Relaxed crystal structures

YAsO4 (I41/a), relaxed in r2SCAN+rVV10:
{"group": "I4_1/a", "origin": 2, "cell": {"a": 4.983, "c": 11.169}, "sites": [["Y", "4a", 0, 0.25, 0.125], ["As", "4b", 0, 0.25, 0.625], ["O", "16f", 0.1469, -0.0007, 0.7041]]}

ScAsO4 (I41/a), relaxed in r2SCAN+rVV10:
{"group": "I4_1/a", "origin": 2, "cell": {"a": 4.795, "c": 10.682}, "sites": [["Sc", "4a", 0, 0.25, 0.125], ["As", "4b", 0, 0.25, 0.625], ["O", "16f", 0.1637, 0.0091, 0.2946]]}
